Relaxed structures: Pnma CaZrO3(100) on P-4m2 Ga2AsP(112) [zincblende (110)]

1 cell of CaZrO3(100) on 1 of Ga2AsP(112), with [001] along [1-10]; the film is strained by −0.7% and −1.9% in the plane and +0.9% along its normal. The learned potential PET-MAD placed the film on the substrate, for up to three pairs of terminations. DFT then relaxed up to 6 Å on each side of the interface, with the rest of the substrate held and the rest of the film rigid, and the same atoms of each slab alone.

The interface (12 As, 14 Ca, 24 Ga, 42 O, 12 P and 14 Zr atoms), relaxed in r2SCAN+rVV10:
118
Lattice="5.5327 0 0 0 7.8446 0 0 0 56" pbc="T T F"
As 2.957 5.832 6.68
P 2.917 1.844 6.801
Ga 1.821 3.817 7.356
Ga 1.735 7.78 7.392
Ga 4.163 1.84 8.821
As 5.525 3.853 8.911
Ga 4.126 5.849 8.857
P 5.53 7.756 8.95
As 2.796 1.891 10.865
Ga 1.387 3.877 10.917
P 2.787 5.8 10.857
Ga 1.411 7.736 10.871
P 0 3.842 12.836
Ga 4.15 5.769 12.802
As 0 7.764 12.836
Ga 4.15 1.915 12.87
P 2.766 1.891 14.797
Ga 1.383 3.817 14.763
As 2.766 5.813 14.797
Ga 1.383 7.809 14.832
Ga 4.15 1.866 16.724
As 0 3.862 16.758
Ga 4.15 5.858 16.793
P 0 7.784 16.758
As 2.766 1.911 18.719
P 2.766 5.833 18.719
Ga 1.383 7.76 18.685
Ga 1.383 3.907 18.754
Ga 4.15 5.809 20.646
Ga 4.15 1.956 20.715
P 0 3.882 20.681
As 0 7.804 20.681
P 2.766 1.931 22.642
Ga 1.383 3.858 22.607
As 2.766 5.853 22.642
Ga 1.383 0.004 22.676
Ga 4.144 1.895 24.567
As 0.004 3.883 24.6
Ga 4.171 5.891 24.62
P 0.006 7.825 24.613
P 2.746 5.875 26.509
As 2.782 1.939 26.575
Ga 1.394 3.938 26.593
Ga 1.376 7.794 26.557
Ga 4.16 5.716 28.358
Ga 4.29 1.97 28.479
P 0.137 3.97 28.563
As 0.14 7.764 28.657
O 3.225 5.433 29.988
O 3.258 1.871 30.073
Zr 1.482 5.426 31.031
Zr 1.514 1.572 31.111
Ca 4.105 7.462 31.055
O 0.977 3.485 31.402
Ca 4.208 3.604 31.389
O 1.937 7.421 31.456
O 5.32 1.127 32.231
O 5.298 5.864 32.168
O 2.56 1.864 32.839
O 2.598 5.082 32.753
O 4.811 3.51 33.741
Ca 1.418 7.436 33.671
Zr 4.265 1.551 33.989
Zr 4.254 5.471 33.981
Ca 1.535 3.514 34.16
O 3.647 7.423 34.206
O 0.392 1.073 35.137
O 0.406 5.917 35.106
O 3.16 2.001 35.698
O 3.159 5.017 35.697
Ca 4.323 7.432 36.539
O 0.86 3.509 36.606
Zr 1.48 1.547 36.86
Zr 1.479 5.471 36.862
O 2.099 7.431 37.117
Ca 4.168 3.51 37.184
O 5.332 1.095 38.026
O 5.331 5.922 38.025
O 2.565 2 38.607
O 2.565 5.018 38.606
Ca 1.402 7.432 39.447
O 4.865 3.509 39.516
Zr 4.246 1.548 39.769
Zr 4.245 5.47 39.771
O 3.626 7.432 40.025
Ca 1.557 3.509 40.093
O 0.393 1.094 40.935
O 0.393 5.924 40.934
O 3.16 2.001 41.515
O 3.159 5.017 41.515
O 0.86 3.509 42.424
Ca 4.323 7.432 42.356
Zr 1.48 1.547 42.678
Zr 1.479 5.471 42.679
O 2.099 7.431 42.934
Ca 4.168 3.51 43.001
O 5.332 1.095 43.843
O 5.331 5.922 43.842
O 2.582 2.017 44.406
O 2.583 5 44.404
Ca 1.397 7.434 45.206
O 4.88 3.509 45.398
Zr 4.208 1.549 45.603
Zr 4.207 5.471 45.604
Ca 1.595 3.51 45.937
O 3.626 7.432 45.871
O 0.472 1.133 46.667
O 0.474 5.883 46.661
O 3.146 1.969 47.316
O 3.144 5.047 47.313
Ca 4.166 7.438 48.322
Zr 1.304 1.446 48.441
Zr 1.305 5.575 48.438
O 1.202 3.511 48.49
Ca 4.326 3.512 48.682
O 2.037 7.433 48.919
O 5.115 1.412 49.33
O 5.115 5.613 49.325

The strained slab of Pnma CaZrO3(100) alone (14 Ca, 42 O and 14 Zr atoms), relaxed in r2SCAN+rVV10:
70
Lattice="5.5327 0 0 0 7.8446 0 0 0 33.6" pbc="T T F"
O 3.381 1.703 7.238
O 3.38 5.337 7.234
O 0.926 3.519 7.645
Ca 4.177 7.441 7.869
Zr 1.666 1.665 8.127
Zr 1.666 5.372 8.126
O 1.77 7.441 8.079
Ca 4.329 3.522 8.261
O 5.357 1.135 9.253
O 5.357 5.899 9.251
O 2.504 1.983 9.899
O 2.506 5.051 9.896
Ca 1.366 7.441 10.616
O 4.881 3.518 10.713
Zr 4.294 1.556 10.966
Zr 4.294 5.479 10.967
O 3.616 7.44 11.159
Ca 1.576 3.519 11.37
O 0.389 1.083 12.159
O 0.39 5.951 12.158
O 3.171 2.009 12.728
O 3.171 5.026 12.728
O 0.871 3.518 13.637
Ca 4.334 7.441 13.569
Zr 1.491 1.556 13.891
Zr 1.49 5.479 13.892
O 2.11 7.44 14.147
Ca 4.179 3.518 14.215
O 5.343 1.104 15.056
O 5.342 5.931 15.055
O 2.576 2.009 15.637
O 2.576 5.027 15.636
O 4.876 3.518 16.546
Ca 1.413 7.44 16.477
Zr 4.258 1.557 16.799
Zr 4.256 5.479 16.801
Ca 1.569 3.518 17.123
O 3.637 7.44 17.056
O 0.405 1.102 17.965
O 0.404 5.933 17.964
O 3.171 2.009 18.545
O 3.171 5.026 18.545
Ca 4.334 7.441 19.386
O 0.871 3.518 19.454
Zr 1.491 1.556 19.708
Zr 1.49 5.479 19.709
Ca 4.179 3.518 20.032
O 2.11 7.44 19.965
O 5.343 1.104 20.874
O 5.342 5.931 20.872
O 2.594 2.026 21.436
O 2.594 5.009 21.434
Ca 1.409 7.442 22.237
O 4.891 3.518 22.428
Zr 4.22 1.558 22.633
Zr 4.218 5.479 22.634
O 3.637 7.44 22.901
Ca 1.607 3.518 22.967
O 0.483 1.142 23.697
O 0.485 5.892 23.691
O 3.158 1.977 24.347
O 3.155 5.055 24.343
Ca 4.177 7.446 25.352
Zr 1.315 1.455 25.472
O 1.213 3.52 25.52
Zr 1.316 5.584 25.468
Ca 4.337 3.521 25.712
O 2.048 7.441 25.949
O 5.127 1.42 26.36
O 5.126 5.621 26.355
